Relaxed structures from a DFT study of these cases:
- the reaction Hf(OtBu)4 → Hf(OtBu)3* + OtBu* (Hf(OtBu)4 = tetrakis(tert-butoxo)hafnium) on amorphous Al2O3 with 7.2 OH per nm²
- the reaction O-H* + Hf(OtBu)4 → O-Hf(OtBu)3* + tBuOH (Hf(OtBu)4 = tetrakis(tert-butoxo)hafnium) on amorphous Al2O3 with 7.2 OH per nm²
- tetrakis(tert-butoxo)hafnium adsorbed on amorphous Al2O3 with 7.2 OH per nm²

They can include metastable forms and reference structures, such as a clean host or a free molecule. Learned potentials proposed many of the starting structures, and made any amorphous part.

A slab (Al72C12H54HfO125), relaxed in r2SCAN+rVV10 with the first 104 atoms held:
264
Lattice="14.9465 0 0 -0.4733 14.8365 0 0 0 35" pbc="T T F"
H 10.179 3.767 6
H 2.469 11.185 6
H 1.038 0.044 6.198
H 8.275 7.462 6.198
H 3.041 3.541 6.731
H 10.277 10.959 6.731
O 0.355 0.411 6.761
O 10.582 3.503 6.828
O 7.592 7.829 6.761
O 2.872 10.921 6.828
H 12.92 3.476 7.071
H 5.21 10.894 7.071
O 3.419 3.941 7.52
O 10.655 11.36 7.52
H 5.532 0.909 7.611
H 12.769 8.327 7.611
O 12.959 4.206 7.703
H 6.51 6.627 7.696
O 5.249 11.624 7.703
H 13.746 14.045 7.696
O 0.908 3.279 7.923
O 9.609 5.759 7.856
O 8.144 10.697 7.923
O 1.899 13.177 7.856
O 2.869 1.349 8.008
O 5.553 1.782 8.013
O 10.106 8.767 8.008
O 12.79 9.2 8.013
O 9.796 0.95 8.106
Al 0.861 1.464 8.097
Al 9.611 2.621 8.104
O 7.967 3.343 8.13
Al 11.228 4.802 8.081
O 2.086 8.368 8.106
Al 8.097 8.882 8.097
Al 1.901 10.039 8.104
O 0.257 10.761 8.13
Al 3.518 12.22 8.081
O 6.422 5.827 8.281
O 13.659 13.245 8.281
Al 8.092 5.105 8.485
Al 0.382 12.523 8.485
Al 4.02 2.601 8.626
O 11.853 6.381 8.639
Al 11.257 10.019 8.626
O 4.143 13.8 8.639
O 14.058 1.818 8.656
O 6.348 9.236 8.656
Al 2.06 4.405 8.78
Al 10.14 7.227 8.85
Al 9.296 11.824 8.78
Al 2.43 14.646 8.85
Al 14.329 3.702 8.858
Al 6.62 11.12 8.858
O 3.364 5.818 9.201
O 10.6 13.236 9.201
Al 6.812 2.434 9.336
O 10.482 3.667 9.326
Al 14.048 9.853 9.336
O 2.772 11.086 9.326
Al 10.332 0.011 9.432
O 1.192 0.202 9.424
Al 2.622 7.429 9.432
O 8.428 7.62 9.424
O 5.396 3.583 9.509
O 0.506 5.039 9.528
Al 5.085 5.312 9.5
O 12.633 11.001 9.509
O 7.743 12.458 9.528
Al 12.322 12.73 9.5
O 2.82 3.28 9.972
O 10.057 10.698 9.972
Al 12.64 7.015 10.114
Al 4.93 14.433 10.114
O 6.635 0.832 10.174
Al 13.199 1.684 10.16
O 8.344 5.219 10.245
O 13.872 8.251 10.174
Al 5.489 9.102 10.16
O 0.634 12.638 10.245
O 11.574 0.961 10.329
O 3.864 8.38 10.329
O 13.266 3.426 10.36
O 5.556 10.844 10.36
O 3.74 0.205 10.503
O 10.977 7.623 10.503
O 8.234 2.634 10.619
O 0.524 10.052 10.619
Al 7.493 6.852 10.739
O 1.411 7.275 10.674
Al -0.216 14.27 10.739
O 8.648 14.694 10.674
Al 9.451 3.925 10.782
Al 1.741 11.344 10.782
O 5.783 6.028 10.955
O 13.02 13.446 10.955
O 13.334 5.786 11.122
O 5.624 13.205 11.122
Al 0.322 5.853 11.183
Al 7.559 13.271 11.183
O 14.385 0.993 11.252
O 6.675 8.411 11.252
Al 7.978 1.094 11.604
Al 0.268 8.512 11.604
Al 2.666 3.531 11.646
Al 9.896 10.98 11.643
Al 12.509 4.326 11.7
Al 4.801 11.748 11.719
O 2.998 11.899 11.941
O 10.703 4.46 11.956
Al 2.946 0.381 12.099
Al 11.046 0.922 12.08
Al 10.178 7.838 12.09
Al 3.34 8.333 12.073
O 1.126 4.368 12.183
O 8.625 6.93 12.208
O 8.367 11.8 12.204
O 0.898 14.376 12.199
O 3.997 4.33 12.506
O 11.256 11.749 12.502
O 9.547 1.7 12.572
O 2.853 2.073 12.579
O 0.141 6.921 12.619
O 1.843 9.127 12.565
O 10.064 9.529 12.586
O 7.395 14.335 12.614
O 12.36 2.046 12.66
Al 5.181 5.737 12.686
O 4.645 9.456 12.65
Al 12.417 13.178 12.675
O 6.607 1.669 12.758
O 13.925 9.117 12.821
Al 13.955 1.238 12.899
Al 6.235 8.648 12.9
O 3.708 6.911 13.055
O 10.952 14.335 13.053
O 11.399 7.222 13.169
O 6.642 4.75 13.311
O 13.911 12.198 13.314
O 3.609 14.536 13.279
O 12.693 4.533 13.511
O 6.226 7.052 13.528
O 4.998 11.955 13.523
O 13.452 14.472 13.503
Al 7.816 6.273 13.699
Al 0.121 13.719 13.698
Al 5.412 0.751 13.813
Al 6.634 3.086 13.818
Al 10.824 4.839 13.814
Al 12.665 8.213 13.802
Al 13.849 10.56 13.804
Al 3.205 12.398 13.832
Al 0.673 3.854 13.859
O 6.788 9.912 13.95
Al 7.893 11.271 13.883
O 14.477 2.521 13.96
Al 10.881 10.842 14.045
Al 3.673 3.425 14.055
Al 9.484 2.039 14.318
O 9.099 5.145 14.344
Al 0.338 6.885 14.324
Al 1.838 9.494 14.291
O 1.513 12.77 14.345
Al 7.571 14.285 14.312
Al 4.842 10.266 14.409
O 5.057 2.438 14.499
Al 12.562 2.796 14.459
O 10.797 3.163 14.543
O 12.305 9.891 14.498
O 3.08 10.658 14.539
H 8.668 4.224 14.647
O 8.073 2.92 14.783
O 2.042 3.143 14.767
O 0.1 5.212 14.796
O 0.39 10.421 14.811
O 9.272 10.534 14.799
O 9.507 0.317 14.884
O 3.975 5.084 14.908
Al 3.504 6.982 14.923
O 13.628 7.229 14.935
O 8.566 7.45 14.903
O 1.77 7.788 14.873
H 0.787 11.341 14.907
O 11.175 12.494 14.905
O 7.374 12.623 14.857
Al 10.752 14.4 14.92
O 5.95 14.667 14.922
O 1.135 0.124 14.96
Al 13.155 5.443 15.088
O 4.564 8.533 15.124
O 12.323 1.1 15.155
O 11.378 5.759 15.323
Al 5.601 12.922 15.531
Al 8.744 9.041 15.638
O 3.756 13.167 15.577
Al 1.492 1.691 15.668
Al 2.015 13.952 15.694
O 13.11 3.805 15.942
H 4.039 5.029 15.878
Al 9.852 6.511 15.855
O 5.39 11.087 15.942
H 11.223 12.458 15.878
H 4.902 8.45 16.025
H 12.609 0.971 16.069
O 3.018 0.88 16.241
H 13.921 3.435 16.352
O 10.261 8.294 16.353
H 6.145 10.656 16.393
O 3.564 6.678 16.676
O 10.927 14.122 16.686
O 0.381 2.316 16.849
O 7.557 9.52 16.815
H 8.399 13.375 16.938
H 3.54 1.015 17.041
H 10.768 8.557 17.121
H 2.725 9.589 17.102
O 1.753 13.153 17.209
O 9.176 5.88 17.299
H 3.097 7.259 17.274
O 5.657 13.268 17.34
H 10.295 14.514 17.287
H 7.566 0.661 17.383
H 9.226 4.95 17.512
H 0.156 1.79 17.618
H 7.402 8.927 17.554
H 1.314 10.467 17.714
H 7.898 11.862 17.695
Hf 3.568 12.942 17.848
C 8.017 12.935 17.856
C 2.049 9.697 17.956
H 1.525 8.751 18.118
C 6.71 13.576 18.297
C 7.316 0.256 18.366
H 4.613 8.99 18.626
H 8.77 13.08 18.635
H 6.374 0.697 18.693
H 2.822 2.169 18.68
O 3.493 11.344 18.917
O 3.545 14.57 18.934
H 1.412 0.081 18.979
H 8.101 0.54 19.071
C 2.855 10.108 19.187
H 4.43 2.246 19.436
C 3.945 9.083 19.486
C 3.392 1.946 19.587
H 6.199 11.905 19.571
C 6.316 12.988 19.648
H 3.52 8.1 19.701
C 3.312 0.46 19.934
C 1.858 0.001 19.972
H 5.386 13.421 20.016
H 1.175 11.045 20.159
H 4.536 9.402 20.347
H 1.325 13.787 20.268
H 2.972 2.556 20.389
C 1.938 10.298 20.39
H 7.094 13.2 20.384
H 1.281 0.597 20.682
H 1.44 9.364 20.657
H 2.515 10.643 21.249
C 3.989 0.2 21.277
H 5.027 0.538 21.252
H 3.503 13.968 21.502
H 3.472 0.727 22.082

A slab (Al72C12H54HfO125), relaxed in r2SCAN+rVV10 with the first 104 atoms held:
264
Lattice="14.9465 0 0 -0.4733 14.8365 0 0 0 35" pbc="T T F"
H 10.179 3.767 6
H 2.469 11.185 6
H 1.038 0.044 6.198
H 8.275 7.462 6.198
H 3.041 3.541 6.731
H 10.277 10.959 6.731
O 0.355 0.411 6.761
O 10.582 3.503 6.828
O 7.592 7.829 6.761
O 2.872 10.921 6.828
H 12.92 3.476 7.071
H 5.21 10.894 7.071
O 3.419 3.941 7.52
O 10.655 11.36 7.52
H 5.532 0.909 7.611
H 12.769 8.327 7.611
O 12.959 4.206 7.703
H 6.51 6.627 7.696
O 5.249 11.624 7.703
H 13.746 14.045 7.696
O 0.908 3.279 7.923
O 9.609 5.759 7.856
O 8.144 10.697 7.923
O 1.899 13.177 7.856
O 2.869 1.349 8.008
O 5.553 1.782 8.013
O 10.106 8.767 8.008
O 12.79 9.2 8.013
O 9.796 0.95 8.106
Al 0.861 1.464 8.097
Al 9.611 2.621 8.104
O 7.967 3.343 8.13
Al 11.228 4.802 8.081
O 2.086 8.368 8.106
Al 8.097 8.882 8.097
Al 1.901 10.039 8.104
O 0.257 10.761 8.13
Al 3.518 12.22 8.081
O 6.422 5.827 8.281
O 13.659 13.245 8.281
Al 8.092 5.105 8.485
Al 0.382 12.523 8.485
Al 4.02 2.601 8.626
O 11.853 6.381 8.639
Al 11.257 10.019 8.626
O 4.143 13.8 8.639
O 14.058 1.818 8.656
O 6.348 9.236 8.656
Al 2.06 4.405 8.78
Al 10.14 7.227 8.85
Al 9.296 11.824 8.78
Al 2.43 14.646 8.85
Al 14.329 3.702 8.858
Al 6.62 11.12 8.858
O 3.364 5.818 9.201
O 10.6 13.236 9.201
Al 6.812 2.434 9.336
O 10.482 3.667 9.326
Al 14.048 9.853 9.336
O 2.772 11.086 9.326
Al 10.332 0.011 9.432
O 1.192 0.202 9.424
Al 2.622 7.429 9.432
O 8.428 7.62 9.424
O 5.396 3.583 9.509
O 0.506 5.039 9.528
Al 5.085 5.312 9.5
O 12.633 11.001 9.509
O 7.743 12.458 9.528
Al 12.322 12.73 9.5
O 2.82 3.28 9.972
O 10.057 10.698 9.972
Al 12.64 7.015 10.114
Al 4.93 14.433 10.114
O 6.635 0.832 10.174
Al 13.199 1.684 10.16
O 8.344 5.219 10.245
O 13.872 8.251 10.174
Al 5.489 9.102 10.16
O 0.634 12.638 10.245
O 11.574 0.961 10.329
O 3.864 8.38 10.329
O 13.266 3.426 10.36
O 5.556 10.844 10.36
O 3.74 0.205 10.503
O 10.977 7.623 10.503
O 8.234 2.634 10.619
O 0.524 10.052 10.619
Al 7.493 6.852 10.739
O 1.411 7.275 10.674
Al -0.216 14.27 10.739
O 8.648 14.694 10.674
Al 9.451 3.925 10.782
Al 1.741 11.344 10.782
O 5.783 6.028 10.955
O 13.02 13.446 10.955
O 13.334 5.786 11.122
O 5.624 13.205 11.122
Al 0.322 5.853 11.183
Al 7.559 13.271 11.183
O 14.385 0.993 11.252
O 6.675 8.411 11.252
Al 7.978 1.094 11.604
Al 0.268 8.512 11.604
Al 2.666 3.53 11.646
Al 9.897 10.981 11.643
Al 12.509 4.326 11.701
Al 4.8 11.748 11.721
O 2.997 11.901 11.942
O 10.703 4.461 11.956
Al 2.946 0.38 12.099
Al 11.047 0.922 12.08
Al 10.178 7.838 12.09
Al 3.341 8.335 12.072
O 1.127 4.368 12.183
O 8.626 6.93 12.208
O 8.367 11.8 12.203
O 0.9 14.374 12.199
O 3.998 4.329 12.504
O 11.256 11.749 12.503
O 9.547 1.7 12.571
O 2.855 2.073 12.577
O 0.142 6.922 12.619
O 1.844 9.129 12.564
O 4.645 9.46 12.648
O 10.062 9.53 12.586
O 7.396 14.335 12.614
O 12.36 2.047 12.659
Al 5.181 5.736 12.686
Al 12.418 13.178 12.676
O 6.606 1.669 12.756
O 13.927 9.119 12.822
Al 13.954 1.238 12.9
Al 6.233 8.648 12.9
O 3.709 6.913 13.053
O 10.953 14.335 13.054
O 11.4 7.225 13.168
O 6.643 4.75 13.309
O 13.913 12.197 13.314
O 3.608 14.533 13.28
O 12.693 4.533 13.511
O 6.226 7.052 13.528
O 4.997 11.96 13.527
O 13.454 14.472 13.502
Al 7.817 6.273 13.698
Al 0.123 13.72 13.699
Al 5.412 0.751 13.812
Al 6.634 3.086 13.817
Al 10.824 4.837 13.815
Al 12.666 8.213 13.803
Al 13.85 10.561 13.806
Al 3.203 12.405 13.835
Al 0.674 3.852 13.86
O 6.787 9.915 13.949
Al 7.894 11.27 13.881
O 14.476 2.522 13.959
Al 10.882 10.842 14.046
Al 3.672 3.422 14.052
Al 9.483 2.04 14.317
O 9.099 5.145 14.343
Al 0.339 6.884 14.324
Al 1.838 9.494 14.29
Al 7.573 14.285 14.311
Al 4.841 10.27 14.408
O 1.513 12.772 14.354
O 5.056 2.437 14.497
Al 12.563 2.796 14.46
O 10.797 3.162 14.543
O 12.305 9.891 14.499
O 3.079 10.661 14.539
H 8.668 4.225 14.648
O 8.072 2.919 14.782
O 2.044 3.138 14.767
O 0.101 5.212 14.795
O 0.39 10.42 14.814
O 9.272 10.534 14.8
O 9.507 0.318 14.882
O 3.976 5.083 14.902
Al 3.506 6.982 14.92
O 13.629 7.228 14.934
O 8.567 7.451 14.9
O 1.772 7.789 14.872
H 0.786 11.339 14.914
O 11.176 12.494 14.906
O 7.376 12.623 14.854
Al 10.753 14.402 14.922
O 5.951 14.666 14.918
O 1.138 0.128 14.958
Al 13.156 5.442 15.088
O 4.566 8.536 15.12
O 12.326 1.099 15.156
O 11.378 5.759 15.321
Al 5.605 12.924 15.527
Al 8.743 9.041 15.637
O 3.756 13.171 15.584
Al 1.487 1.692 15.676
Al 2.007 13.954 15.708
O 13.107 3.807 15.941
H 4.049 5.028 15.871
Al 9.854 6.513 15.853
O 5.387 11.09 15.944
H 11.22 12.458 15.88
H 4.923 8.442 16.012
H 12.634 0.968 16.062
O 3.003 0.882 16.275
H 13.916 3.428 16.352
O 10.26 8.296 16.353
H 6.142 10.658 16.394
O 3.575 6.673 16.67
O 10.917 14.119 16.688
O 0.343 2.322 16.824
O 7.546 9.507 16.81
H 8.413 13.255 16.931
H 3.477 0.977 17.112
H 10.765 8.558 17.123
H 2.722 9.622 17.079
O 1.758 13.15 17.225
H 7.667 0.62 17.286
O 9.175 5.886 17.298
H 3.148 7.281 17.272
O 5.672 13.268 17.338
H 10.293 14.53 17.285
H 9.229 4.957 17.516
H 7.395 8.91 17.546
H 0.206 1.869 17.657
H 7.862 11.808 17.776
Hf 3.585 12.935 17.837
H 1.333 10.381 17.871
C 8.02 12.884 17.875
C 2.131 9.647 18
H 1.677 8.665 18.161
C 7.385 0.266 18.28
C 6.735 13.59 18.281
H 4.808 9.138 18.356
H 6.45 0.751 18.565
H 8.78 13.048 18.642
H 1.483 0.253 18.91
H 2.31 1.833 18.889
O 3.535 11.347 18.918
O 3.566 14.583 18.91
H 8.162 0.56 18.99
C 3.031 10.047 19.167
C 4.226 9.105 19.28
C 2.057 0.967 19.506
H 3.911 8.074 19.457
H 6.155 12.007 19.639
C 6.327 13.085 19.662
C 3.325 0.288 20.021
H 4.533 2.077 19.997
H 5.423 13.582 20.013
H 4.872 9.416 20.103
H 1.441 1.318 20.337
H 1.386 10.754 20.371
H 7.125 13.291 20.379
C 2.24 10.082 20.47
H 1.814 13.285 20.486
C 4.236 1.302 20.705
H 1.872 9.087 20.729
C 2.482 13.995 20.979
H 5.139 0.814 21.077
H 2.872 10.443 21.282
H 3.376 13.458 21.3
H 3.728 1.778 21.546
H 1.976 14.385 21.864

A slab (Al72H28O122), relaxed in r2SCAN+rVV10 with the first 104 atoms held:
222
Lattice="14.9465 0 0 -0.4733 14.8365 0 0 0 35" pbc="T T F"
H 10.179 3.767 6
H 2.469 11.185 6
H 1.038 0.044 6.199
H 8.275 7.462 6.199
H 3.041 3.541 6.731
H 10.277 10.959 6.731
O 0.355 0.411 6.761
O 10.582 3.503 6.829
O 7.592 7.829 6.761
O 2.872 10.921 6.829
H 12.92 3.476 7.071
H 5.21 10.895 7.071
O 3.419 3.941 7.52
O 10.655 11.36 7.52
H 5.532 0.909 7.611
H 12.769 8.327 7.611
O 12.959 4.206 7.703
H 6.51 6.627 7.696
O 5.249 11.624 7.703
H 13.746 14.045 7.696
O 0.907 3.279 7.923
O 9.609 5.759 7.856
O 8.144 10.697 7.923
O 1.899 13.177 7.856
O 2.869 1.349 8.008
O 5.553 1.782 8.013
O 10.105 8.767 8.008
O 12.79 9.2 8.013
O 9.796 0.95 8.106
Al 0.861 1.464 8.097
Al 9.611 2.621 8.104
O 7.967 3.343 8.13
Al 11.228 4.802 8.081
O 2.086 8.368 8.106
Al 8.097 8.883 8.097
Al 1.901 10.039 8.104
O 0.257 10.761 8.13
Al 3.518 12.22 8.081
O 6.423 5.827 8.281
O 13.659 13.245 8.281
Al 8.091 5.105 8.485
Al 0.382 12.523 8.485
Al 4.02 2.601 8.626
O 11.853 6.381 8.639
Al 11.257 10.019 8.626
O 4.143 13.8 8.639
O 14.057 1.818 8.656
O 6.348 9.236 8.656
Al 2.06 4.405 8.78
Al 10.14 7.227 8.85
Al 9.296 11.824 8.78
Al 2.43 14.646 8.85
Al 14.329 3.701 8.858
Al 6.619 11.12 8.858
O 3.364 5.818 9.201
O 10.6 13.236 9.201
Al 6.812 2.434 9.336
O 10.482 3.667 9.326
Al 14.049 9.853 9.336
O 2.772 11.086 9.326
Al 10.332 0.011 9.432
O 1.192 0.202 9.424
Al 2.622 7.429 9.432
O 8.428 7.62 9.424
O 5.396 3.583 9.509
O 0.506 5.039 9.528
Al 5.085 5.312 9.5
O 12.633 11.001 9.509
O 7.743 12.458 9.528
Al 12.322 12.73 9.5
O 2.82 3.28 9.972
O 10.057 10.698 9.972
Al 12.64 7.015 10.114
Al 4.93 14.433 10.114
O 6.635 0.832 10.174
Al 13.199 1.684 10.16
O 8.344 5.219 10.245
O 13.872 8.251 10.174
Al 5.489 9.102 10.16
O 0.634 12.638 10.245
O 11.574 0.961 10.329
O 3.864 8.38 10.329
O 13.266 3.426 10.36
O 5.556 10.844 10.36
O 3.74 0.205 10.503
O 10.977 7.623 10.503
O 8.234 2.634 10.619
O 0.524 10.053 10.619
Al 7.493 6.852 10.739
O 1.411 7.275 10.674
Al -0.217 14.27 10.739
O 8.648 14.694 10.674
Al 9.451 3.925 10.781
Al 1.741 11.344 10.781
O 5.783 6.028 10.955
O 13.02 13.446 10.955
O 13.334 5.786 11.122
O 5.624 13.205 11.122
Al 0.323 5.853 11.183
Al 7.559 13.271 11.183
O 14.385 0.993 11.252
O 6.675 8.411 11.252
Al 7.978 1.094 11.604
Al 0.268 8.512 11.604
Al 2.662 3.554 11.642
Al 9.899 10.973 11.642
Al 12.511 4.328 11.701
Al 4.802 11.747 11.701
O 10.706 4.464 11.953
O 2.996 11.881 11.953
Al 2.942 0.412 12.089
Al 11.051 0.921 12.083
Al 10.178 7.83 12.089
Al 3.341 8.338 12.083
O 1.126 4.376 12.192
O 8.62 6.934 12.21
O 8.363 11.794 12.192
O 0.911 14.351 12.21
O 4.004 4.339 12.502
O 11.241 11.757 12.5
O 9.552 1.702 12.568
O 2.82 2.101 12.578
O 0.145 6.92 12.62
O 1.842 9.119 12.569
O 10.057 9.519 12.577
O 7.383 14.338 12.621
O 12.364 2.046 12.663
Al 5.187 5.751 12.689
O 4.653 9.462 12.665
Al 12.423 13.169 12.689
O 6.642 1.695 12.773
O 13.878 9.114 12.772
Al 13.956 1.241 12.898
Al 6.247 8.659 12.897
O 3.725 6.921 13.064
O 10.963 14.34 13.064
O 11.382 7.194 13.179
O 3.673 14.612 13.179
O 6.648 4.771 13.322
O 13.885 12.189 13.321
O 12.702 4.533 13.511
O 6.233 7.069 13.533
O 4.992 11.951 13.511
O 13.471 14.487 13.533
Al 7.823 6.293 13.712
Al 0.113 13.71 13.711
Al 5.426 0.787 13.784
Al 6.649 3.113 13.831
Al 10.838 4.868 13.81
Al 12.662 8.206 13.783
Al 13.886 10.531 13.831
Al 3.13 12.286 13.81
Al 0.685 3.843 13.872
Al 7.921 11.26 13.872
O 14.489 2.51 13.963
Al 3.673 3.431 14.046
O 6.778 9.928 13.962
Al 10.909 10.849 14.044
Al 9.486 2.058 14.311
O 9.111 5.167 14.346
Al 0.34 6.878 14.325
Al 1.777 9.476 14.312
O 1.402 12.585 14.345
Al 7.579 14.295 14.325
O 5.065 2.454 14.498
Al 12.559 2.796 14.46
O 10.8 3.177 14.534
O 12.301 9.873 14.498
Al 4.849 10.212 14.46
O 3.09 10.597 14.534
H 8.687 4.249 14.658
H 0.98 11.671 14.659
O 8.084 2.94 14.796
O 2.057 3.124 14.788
O 0.11 5.203 14.805
O 0.373 10.355 14.798
O 9.294 10.541 14.787
O 7.347 12.621 14.805
O 1.334 0.05 14.92
O 9.499 0.336 14.879
O 3.965 5.084 14.909
Al 3.504 6.98 14.933
O 13.627 7.218 14.919
O 8.569 7.468 14.922
O 1.787 7.753 14.88
O 11.204 12.501 14.906
Al 10.742 14.398 14.934
O 5.918 14.635 14.92
Al 13.164 5.438 15.094
Al 5.456 12.855 15.095
O 12.311 1.1 15.174
O 4.599 8.516 15.175
O 11.389 5.756 15.34
O 3.68 13.174 15.341
Al 1.532 1.642 15.653
Al 8.769 9.06 15.655
O 13.114 3.795 15.942
H 4.006 5.033 15.881
Al 9.863 6.517 15.861
O 5.406 11.21 15.942
H 11.253 12.446 15.877
Al 2.155 13.937 15.862
H 12.661 0.975 16.065
H 4.893 8.412 16.088
H 13.917 3.407 16.349
H 6.21 10.821 16.346
O 3.035 0.883 16.365
O 10.271 8.298 16.366
O 3.588 6.68 16.694
O 10.83 14.085 16.69
O 0.335 2.187 16.787
O 7.577 9.612 16.79
H 3.607 1.167 17.078
H 10.839 8.581 17.082
O 9.172 5.871 17.291
H 2.99 7.139 17.282
O 1.462 13.291 17.292
H 10.29 14.593 17.293
H 9.286 4.951 17.526
H 1.58 12.373 17.53
H 0.184 1.671 17.581
H 7.404 9.079 17.567
